Relaxed surfaces of RbKCsSnBS5 (P-1)

Miller indices refer to the conventional cell with roughly a = 12.9 Å, b = 7.1 Å, c = 7.3 Å, alpha = 69.2°, beta = 112.3°, gamma = 97.2°. A slab's termination, or an adsorbate's site, needn't be the most stable one. Unless it was free, the lattice is the bulk crystal's, which may come from another functional.

A (10-1) slab (4 B, 4 Cs, 4 K, 4 Rb, 20 S and 4 Sn atoms), relaxed in r2SCAN+rVV10 with the first 18 atoms held:
40
Lattice="7.0934 0 0 -1.1117 11.9664 0 0 0 28.3586" pbc="T T F"
S 3.485 6.435 11.502
S 0.408 6.459 11.554
S 1.375 10.043 11.731
B 1.933 5.55 12.01
Cs 5.447 3.73 12.498
K 1.22 0.892 12.762
S 1.939 3.949 12.771
Rb 5.706 8.646 13.176
S 4.246 11.78 13.381
S 4.083 6.332 14.978
Rb 2.622 9.466 15.182
S 0.408 2.197 15.588
K 1.126 5.253 15.597
Cs 3.993 2.415 15.861
B 0.413 0.596 16.349
S -0.141 8.069 16.628
S 0.826 11.653 16.805
S 4.843 11.676 16.857
S 1.371 7.747 8.2
Rb 0.131 10.825 8.555
S 5.044 3.609 8.676
Cs 1.543 3.977 9.018
K 5.518 6.675 8.955
B 5.03 2.035 9.477
S 3.435 1.156 9.915
S 4.34 9.487 9.893
S 6.509 1.128 10.068
Sn 2.112 8.153 10.387
Sn 3.613 11.42 11.15
Sn 4.715 6.692 17.208
Sn -0.877 9.959 17.971
S 2.931 5.018 18.29
S 6.005 4.989 18.444
S 3.989 8.624 18.466
B 4.41 4.11 18.881
Cs 0.804 2.168 19.341
K 2.81 11.437 19.404
S 4.396 2.536 19.682
Rb 1.104 7.287 19.804
S -0.136 10.365 20.158

A (100) slab (2 B, 2 Cs, 2 K, 2 Rb, 10 S and 2 Sn atoms), relaxed in r2SCAN+rVV10:
20
Lattice="7.0934 0 0 2.6379 6.9421 0 0 0 27.4992" pbc="T T F"
S 4.564 5.391 8.373
Cs 8.169 5.174 8.499
B 4.524 6.555 9.705
K 5.089 2.905 10.336
S 0.314 0.406 10.357
S 3.358 0.178 10.646
S 2.359 3.773 11.428
Sn 1.637 1.626 12.056
Rb 7.764 6.006 13.089
S 6.544 2.403 13.303
S 2.358 0.689 14.196
Rb 3.776 4.028 14.41
Sn 7.265 1.466 15.443
S 9.181 6.261 16.071
S 5.544 2.914 16.853
S 1.495 2.686 17.142
K 3.813 0.187 17.163
B 7.017 3.479 17.794
Cs 3.371 4.86 19
S 6.976 4.643 19.126

A (1-10) slab (4 B, 4 Cs, 4 K, 4 Rb, 20 S and 4 Sn atoms), relaxed in r2SCAN+rVV10 with the first 20 atoms held:
40
Lattice="7.4264 0 0 -2.167 13.5224 0 0 0 26.0668" pbc="T T F"
B 4.608 0.763 10.621
S 5.745 2.05 11.261
S -1.152 8.529 11.301
Cs 5.001 12.154 11.446
Sn 1.039 7.762 11.616
S 2.864 9.401 11.554
S 1.43 13.258 11.653
Rb 5.328 5.237 11.817
S 1.617 5.414 11.804
K 1.558 2.176 12.139
K 1.094 11.12 13.927
Rb 4.751 8.059 14.249
S 1.035 7.883 14.263
S 1.222 0.038 14.413
S -0.213 3.895 14.513
Sn 1.613 5.535 14.451
Cs 5.077 1.143 14.621
S 3.804 4.767 14.766
S 4.334 11.246 14.806
B -1.956 12.534 15.446
S 5.871 4.561 8.313
K 5.9 7.682 8.375
Rb 2.364 4.555 8.458
S 4.024 10.186 8.67
S 4.666 0.651 8.777
Cs 0.511 11.391 8.8
S 1.189 1.536 8.852
Sn 6.45 2.367 8.901
S 1.836 7.88 9.076
B 2.995 9.178 9.693
B -0.343 4.119 16.374
S 0.816 5.416 16.991
Sn 3.629 10.929 17.166
S 1.463 11.76 17.215
Cs 2.141 1.905 17.267
S -2.014 12.645 17.289
S 6.054 3.11 17.397
Rb 0.288 8.741 17.609
K 4.178 5.614 17.692
S 4.207 8.736 17.754

A (210) slab (6 B, 6 Cs, 6 K, 6 Rb, 30 S and 6 Sn atoms), relaxed in r2SCAN+rVV10 with the first 22 atoms held:
60
Lattice="7.4264 0 0 -2.2994 17.5745 0 0 0 29.3321" pbc="T T F"
K 1.778 2.704 12.313
K 3.702 12.655 12.605
S -0.485 11.82 12.905
Cs 0.183 15.294 13.115
Sn 6.166 9.292 13.263
S 6.162 6.724 13.916
S 3.975 9.756 13.951
Rb 2.451 6.773 14.086
S 4.037 15.314 14.239
B 0.651 11.453 14.296
S 0.008 0.727 14.476
S 0.565 9.684 14.856
B 5.049 16.532 15.036
S 1.663 12.672 15.093
Rb 5.548 3.637 15.246
S 4.025 0.655 15.381
S 1.838 3.687 15.416
Sn 1.833 1.119 16.069
Cs 5.517 12.692 16.217
S -1.241 16.166 16.427
K 1.998 15.331 16.728
K 6.221 7.707 17.019
S 4.407 15.752 7.777
K 1.442 17.385 8.313
Cs 0.502 3.564 8.657
S 3.723 11.67 9.213
Sn 3.455 13.985 9.252
B 5.296 16.258 9.333
S 0.925 0.266 9.59
Rb -0.288 11.927 9.606
S 3.888 2.641 9.725
S 5.069 5.599 9.881
S 1.37 14.767 9.954
B 4.924 3.862 10.514
Rb 3.16 8.603 10.629
S 5.227 14.982 10.669
S -0.71 8.66 10.996
S 1.587 5.672 11.131
Sn -0.674 6.12 11.624
Cs 5.434 0.11 11.816
S 6.013 3.544 11.956
S 1.986 6.867 17.376
Cs 2.565 10.3 17.516
Sn 1.247 4.291 17.709
S 6.413 4.739 18.201
S 1.283 1.751 18.336
Rb 4.839 1.808 18.703
S 0.473 13.003 18.663
B 3.075 6.549 18.819
S 4.329 13.219 19.378
S 2.931 4.812 19.451
S 4.111 7.77 19.608
S -0.352 10.145 19.742
Rb -1.438 16.058 19.726
B 0.403 11.727 20
Sn 2.245 14.001 20.08
S 1.977 16.316 20.119
Cs 0.071 6.847 20.675
K 4.258 10.6 21.019
S 1.293 12.234 21.555

A (110) slab (4 B, 4 Cs, 4 K, 4 Rb, 20 S and 4 Sn atoms), relaxed in r2SCAN+rVV10 with the first 18 atoms held:
40
Lattice="7.4264 0 0 0.2202 13.3764 0 0 0 25.9663" pbc="T T F"
B 0.431 0.955 10.572
S 3.975 12.616 10.806
S 1.443 2.368 10.922
S 5.965 6.107 11.028
K 1.778 5.418 11.588
S 0.565 12.847 11.684
S 6.162 9.742 11.774
Rb 2.451 9.845 11.918
Cs 5.297 2.758 11.976
Cs 2.482 0.978 13.99
Rb 5.548 7.267 14.048
S 1.838 7.37 14.192
S 7.434 4.265 14.282
K 6.221 11.694 14.379
S 2.034 11.005 14.938
S 6.336 1.367 15.044
S 4.025 4.496 15.16
B 7.348 2.781 15.395
Rb 3.136 10.219 8.233
Cs 0.306 4.568 8.257
S 5.069 7.35 8.353
S 6.712 10.574 8.382
K 3.58 1.527 8.822
S 6.771 0.839 9.103
S 3.9 4.524 9.158
B 4.901 5.945 9.542
S 1.55 7.722 9.497
Sn 6.75 8.412 9.813
Sn 6.18 11.94 10.3
Sn 1.819 5.172 15.667
Sn 1.25 8.701 16.153
B 3.098 11.168 16.424
S 6.449 9.391 16.47
S 4.099 12.588 16.809
S 1.008 2.897 16.864
K 4.199 2.209 17.144
S 1.287 6.538 17.584
S 2.93 9.762 17.613
Rb 4.863 6.893 17.733
Cs 0.266 12.544 17.709

A (111) slab (6 B, 6 Cs, 6 K, 6 Rb, 30 S and 6 Sn atoms), relaxed in r2SCAN+rVV10 with the first 20 atoms held:
60
Lattice="8.2489 0 0 0.9245 15.1658 0 0 0 29.3082" pbc="T T F"
B 1.549 12.237 12.796
Cs 7.989 15.154 12.807
S 8.386 11.054 13.036
Rb 8.174 7.523 13.369
K 4.989 11.086 13.465
S 1.184 2.48 13.667
S 5.246 5.81 13.775
Sn 3.353 3.98 14.074
S 2.455 12.947 14.144
S 2.692 9.075 14.45
S 4.747 2.267 14.858
Sn 4.086 7.362 15.234
S 5.909 13.56 15.165
S 2.193 5.531 15.533
S 6.254 8.862 15.641
K 2.45 0.256 15.843
Rb 7.514 3.819 15.94
S 7.302 0.287 16.272
Cs 8.623 11.354 16.501
B 6.815 14.271 16.513
S 3.483 14.693 7.879
Cs 2.366 4.402 8.285
B 3.755 0.584 8.357
S 5.187 6.903 8.501
S 8.504 9.822 8.801
S 4.946 1.66 8.854
Rb 4.055 11.124 8.885
K 8.626 14.883 8.981
Sn 7.04 7.905 9.538
S 6.364 13.05 10.219
S 8.572 6.326 10.375
S 0.479 2.281 10.533
K 6.195 4.312 10.642
Sn 7.759 11.212 10.674
S 1.818 12.594 10.996
S 5.995 9.364 11.208
Rb 3.262 7.53 11.311
S 2.892 4.037 11.645
Cs 3.19 -0.001 11.852
B 1.421 2.918 11.907
B 6.018 8.423 17.402
Cs 4.249 11.343 17.456
S 4.547 7.304 17.663
Rb 4.177 3.812 17.997
S 1.444 1.977 18.1
S 6.545 13.913 18.312
Sn 7.929 0.129 18.634
K 1.244 7.03 18.667
S 6.96 9.061 18.775
S 7.115 5.015 18.933
S 2 13.457 19.089
Sn 0.399 3.437 19.77
K 7.987 11.624 20.327
Rb 3.384 0.218 20.423
S 7.184 1.52 20.507
S 2.493 9.681 20.454
S 2.252 4.439 20.808
Cs 5.073 6.939 21.023
B 3.684 10.757 20.951
S 4.88 11.815 21.43

A (-211) slab (6 B, 6 Cs, 6 K, 6 Rb, 30 S and 6 Sn atoms), relaxed in r2SCAN+rVV10 with the first 24 atoms held:
60
Lattice="8.2489 0 0 -2.3207 14.3224 0 0 0 30.7723" pbc="T T F"
S -0.096 4.353 12.582
Cs -0.551 11.886 12.829
Cs 3.234 12.765 13.067
S 5.1 5.976 13.314
K 0.939 1.442 13.608
S 5.791 1.865 13.69
Sn 6.26 4.159 14.426
S 1.768 9.306 14.487
B 4.379 1.785 14.894
S 5.33 10.4 15.006
Rb 2.172 5.917 15.073
S 3.473 0.298 15.225
S 5.948 13.474 15.547
Rb -1 7.855 15.699
S 4.091 3.372 15.766
B 5.042 11.986 15.878
S -0.595 4.465 16.285
Sn 3.161 9.612 16.346
S 3.63 11.906 17.082
K 0.233 12.329 17.165
S 4.321 7.796 17.459
Cs 6.188 1.006 17.705
Cs 1.723 1.886 17.944
S 1.269 9.418 18.19
Cs -1.324 9.027 8.406
S 1.073 2.797 8.475
S -1.063 12.942 8.562
K 2.231 12.627 9.189
Sn 1.643 0.874 9.583
S 5.596 6 9.639
B 5.902 12.754 9.879
Rb 6.365 2.738 10.002
S 4.944 11.294 10.147
S 0.974 7.049 10.335
S 1.412 10.153 10.669
Rb 2.9 4.433 10.824
S 3.555 0.811 10.95
S 5.659 14.264 10.941
B 0.569 8.649 11.102
Sn 7.025 6.224 11.485
K 3.926 8.74 11.973
S -0.911 8.565 12.226
S 2.083 5.206 18.546
K 5.495 5.032 18.799
Sn 2.396 7.548 19.287
B 0.603 5.122 19.67
S 5.866 12.96 19.823
S 1.442 13.83 19.831
Rb 6.522 9.339 19.948
S -0.239 3.618 20.104
S 0.198 6.722 20.437
S 4.477 2.477 20.626
Rb 3.057 11.034 20.771
B 3.519 1.018 20.894
S 3.825 7.771 21.133
Sn -0.47 12.897 21.189
K 7.19 1.145 21.584
S 2.236 0.829 22.21
S 0.1 10.975 22.298
Cs 2.497 4.744 22.366

A (-111) slab (4 B, 4 Cs, 4 K, 4 Rb, 20 S and 4 Sn atoms), relaxed in r2SCAN+rVV10 with the first 12 atoms held:
40
Lattice="8.2489 0 0 1.5107 11.9226 0 0 0 27.7574" pbc="T T F"
Sn 6.26 0.198 11.888
K 4.065 5.387 11.87
S 5.602 10.854 12.788
Rb 2.172 1.537 13.197
Cs 7.698 7.902 13.59
S 9.164 11.64 13.709
S 1.768 4.87 14.048
Cs 3.234 8.608 14.167
Rb 7.249 3.05 14.561
S 5.33 5.656 14.969
Sn 3.161 4.389 15.87
K 6.867 11.123 15.888
S 5.697 3.848 8.263
Cs 6.981 7.08 8.494
Rb 3.235 1.932 9.01
S 1.093 4.451 9.33
Sn 7.128 3.243 9.997
S 7.186 10.439 10.166
S 8.247 1.119 10.382
K 2.266 10.013 10.64
B 8.936 5.582 10.706
S 4.915 8.355 10.947
S 1.519 7.128 10.96
B 5.848 9.818 11.295
S 5.174 2.335 11.689
S 7.452 5.037 11.681
S 4.247 2.252 16.068
S 3.48 11.473 16.077
B 5.084 6.692 16.462
S 6.017 8.156 16.81
S 9.413 9.382 16.797
K 8.666 6.497 17.117
B 1.996 10.928 17.052
S 1.174 3.468 17.376
S 3.746 6.071 17.591
Sn 2.293 1.344 17.761
S 0.079 0.136 18.427
Rb 6.186 2.655 18.747
Cs 3.951 9.431 19.263
S 3.725 0.739 19.495
